Relaxed point defects in K8HfNb7O24 (R3m)

Each is one defect in a periodic cell, named by the atoms that it adds and removes. Nearby atoms may have rearranged, and its site needn't be the most stable one. Unless it was free, the lattice is the bulk crystal's, which may come from another functional.

One O vacancy (Hf2K16Nb14O47), relaxed in r2SCAN:
79
Lattice="5.702 9.8761 0 5.702 -9.8761 0 22.8079 13.1682 -9.3344" pbc="T T T"
Nb 25.672 8.385 -9.321
Nb 28.526 13.168 -9.227
Nb 25.659 18.111 -9.244
O 25.672 6.612 -8.289
O 24.272 9.025 -8.27
O 27.073 9.06 -8.271
O 29.942 9.058 -8.275
O 28.51 11.527 -8.285
K 31.372 11.49 -8.258
O 27.121 13.979 -8.283
O 25.659 16.488 -8.278
O 27.063 18.91 -8.275
O 22.827 11.421 -8.239
O 29.945 13.949 -8.221
O 24.272 14.026 -8.222
K 22.872 16.487 -8.194
K 28.461 16.484 -8.179
K 25.647 11.574 -8.146
O 21.269 13.867 -8.069
Nb 25.73 5.179 -7.16
Nb 19.88 4.907 -6.945
Nb 17.129 9.9 -6.908
Nb 22.797 9.968 -6.943
O 21.355 5.738 -5.984
O 22.81 8.267 -5.978
O 18.574 10.792 -5.975
O 21.42 0.826 -5.949
O 19.952 3.299 -5.923
O 18.532 5.775 -5.926
K 19.973 8.177 -5.859
O 17.136 8.287 -5.945
O 24.211 10.698 -5.923
O 21.33 10.772 -5.946
K 22.847 13.19 -5.861
O 18.613 15.415 -5.912
O 21.361 15.602 -5.934
K 22.737 3.307 -5.829
K 14.255 8.293 -5.811
Hf 22.808 6.567 -4.719
Nb 17.119 6.577 -4.554
Nb 14.248 11.537 -4.566
Nb 14.254 1.494 -4.512
O 12.876 2.477 -3.7
O 15.635 2.494 -3.703
O 18.528 2.467 -3.604
O 17.112 4.948 -3.598
O 12.893 7.431 -3.584
O 15.711 7.403 -3.622
O 18.514 7.395 -3.596
O 14.255 9.908 -3.615
O 15.654 12.327 -3.599
O 15.625 -2.454 -3.545
K 11.353 -0.01 -3.478
O 14.244 -0.03 -3.536
O 11.375 4.873 -3.537
K 19.968 4.934 -3.535
K 14.244 4.959 -3.495
K 11.449 9.847 -3.505
Nb 8.48 -1.688 -2.288
Nb 11.39 3.38 -2.269
Nb 8.633 8.196 -2.269
Nb 5.711 3.295 -2.239
O 9.988 -5.782 -1.289
O 8.553 -3.294 -1.268
O 12.872 -0.884 -1.275
O 7.125 -0.821 -1.266
O 9.931 -0.842 -1.297
O 5.689 1.649 -1.292
O 11.392 1.676 -1.289
O 7.107 4.092 -1.26
O 12.825 4.099 -1.264
O 8.545 6.543 -1.254
K 11.366 -3.28 -1.172
K 8.561 1.625 -1.223
O 9.974 4.104 -1.23
K 11.445 6.591 -1.2
O 9.967 9.019 -1.244
K 2.836 1.657 -1.125
Hf 11.402 -0.015 -0.053
